Relaxed structures from a DFT study of one Pt atom on free-standing monolayer 1H-WSe2 with two Se vacancies, one in each face and as close as they can be

They can include metastable forms and reference structures, such as a clean host or a free molecule. Learned potentials proposed many of the starting structures, and made any amorphous part.

A slab (PtSe52W27), relaxed in r2SCAN+rVV10:
80
Lattice="14.8463 8.5715 0 -14.8463 8.5715 0 0 0 17" pbc="T T F"
Se -1.596 2.767 6.682
Se 1.594 2.767 6.682
Se -4.933 2.871 6.654
Se 4.931 2.871 6.654
Se -6.607 5.74 6.652
Se -3.287 5.707 6.653
Se -0.001 5.696 6.664
Se 3.284 5.707 6.653
Se 6.604 5.74 6.652
Se -9.936 5.759 6.664
Se 9.933 5.759 6.664
Se -11.674 8.605 6.683
Se -8.283 8.599 6.653
Se -4.95 8.595 6.651
Se -1.649 8.588 6.652
Se 1.646 8.588 6.652
Se 4.947 8.595 6.651
Se 8.28 8.599 6.653
Se 11.672 8.605 6.682
Se -6.594 11.458 6.652
Se -3.28 11.48 6.653
Se -0.001 11.472 6.654
Se 3.278 11.48 6.653
Se 6.592 11.458 6.652
Se -1.579 14.414 6.683
Se 1.577 14.414 6.683
W -6.597 3.832 8.314
W -3.282 3.8 8.323
W -0.001 3.785 8.344
W 3.28 3.8 8.323
W 6.594 3.832 8.314
W -11.59 6.715 8.345
W -8.265 6.695 8.317
W -4.944 6.681 8.311
W -1.647 6.675 8.317
W 1.645 6.675 8.317
W 4.941 6.681 8.311
W 8.262 6.695 8.317
W 11.588 6.715 8.345
W -9.937 9.548 8.323
W -6.611 9.547 8.312
W 6.608 9.547 8.312
W 9.934 9.548 8.323
W -3.295 9.558 8.312
W -0.001 9.551 8.314
W 3.293 9.558 8.312
W -4.938 12.416 8.317
W -1.631 12.438 8.323
W 1.629 12.438 8.323
W 4.935 12.416 8.317
W -1.484 0.88 8.373
W 1.481 0.88 8.373
W -0.001 15.456 8.374
Se -1.626 2.804 10
Se 1.624 2.804 10
Se -4.945 2.878 9.982
Se 4.943 2.878 9.982
Se -9.913 5.746 9.988
Se -6.602 5.74 9.975
Se -3.295 5.718 9.979
Se -0.001 5.722 9.988
Se 3.292 5.718 9.98
Se 6.6 5.74 9.975
Se 9.91 5.746 9.988
Se -11.628 8.613 10
Se -8.269 8.601 9.98
Se -4.95 8.595 9.97
Se -1.651 8.592 9.975
Se 1.649 8.592 9.975
Se 4.948 8.595 9.97
Se 8.267 8.601 9.98
Se 11.625 8.613 10
Se -6.597 11.454 9.975
Se -3.286 11.467 9.98
Se -0.001 11.458 9.982
Se 3.284 11.467 9.98
Se 6.594 11.454 9.975
Se -1.596 14.37 10
Se 1.594 14.37 10
Pt -0.001 0.025 10.349

A slab (PtSe52W27), relaxed in r2SCAN+rVV10:
80
Lattice="14.8463 8.5715 0 -14.8463 8.5715 0 0 0 17" pbc="T T F"
Se -1.679 2.908 6.771
Se 1.678 2.909 6.771
Se -6.611 5.718 6.823
Se -3.32 5.748 6.815
Se 3.318 5.749 6.815
Se 6.609 5.718 6.823
Se -11.489 8.571 6.771
Se -8.21 8.571 6.815
Se -4.95 8.571 6.835
Se -1.648 8.559 6.823
Se 1.646 8.56 6.823
Se 4.948 8.572 6.836
Se 8.207 8.572 6.815
Se 11.487 8.571 6.771
Se -6.591 11.437 6.823
Se -3.32 11.394 6.815
Se 3.318 11.394 6.815
Se 6.588 11.437 6.824
Se -1.681 14.235 6.771
Se 1.678 14.235 6.771
Se -4.97 2.869 6.861
Se 4.968 2.869 6.861
Se -9.922 5.728 6.872
Se -0.001 5.688 6.872
Se 9.919 5.727 6.872
Se -0.001 11.405 6.861
Pt -0.001 0 8.499
W -2.027 1.17 8.5
W 2.025 1.17 8.501
W -0.001 3.725 8.5
W -6.629 3.827 8.499
W 6.627 3.827 8.499
W -3.296 3.879 8.499
W 3.294 3.88 8.499
W -11.621 6.709 8.5
W -8.229 6.687 8.499
W -4.965 6.668 8.498
W -1.678 6.673 8.499
W 1.676 6.673 8.499
W 4.963 6.668 8.499
W 8.227 6.687 8.499
W 11.619 6.708 8.499
W -9.84 9.486 8.5
W -6.591 9.536 8.498
W -3.294 9.51 8.498
W -0.001 9.489 8.499
W 3.292 9.51 8.499
W 6.589 9.536 8.499
W 9.838 9.485 8.499
W -1.713 12.349 8.499
W 1.711 12.349 8.5
W -4.942 12.353 8.498
W 4.94 12.354 8.499
W -0.002 14.803 8.5
Se -4.971 2.869 10.137
Se 4.969 2.869 10.137
Se -9.921 5.727 10.127
Se -0.001 5.689 10.126
Se 9.919 5.727 10.126
Se -0.001 11.404 10.137
Se -1.679 2.909 10.229
Se 1.678 2.909 10.229
Se -6.611 5.718 10.174
Se -3.32 5.749 10.182
Se 3.318 5.75 10.183
Se 6.609 5.718 10.174
Se -11.489 8.571 10.229
Se -8.209 8.572 10.183
Se -4.95 8.571 10.161
Se -1.648 8.56 10.174
Se 1.646 8.56 10.174
Se 4.948 8.571 10.162
Se 8.206 8.571 10.183
Se 11.486 8.571 10.229
Se -6.591 11.437 10.174
Se -3.321 11.393 10.182
Se 3.318 11.394 10.183
Se 6.589 11.437 10.174
Se -1.682 14.234 10.229
Se 1.679 14.235 10.229
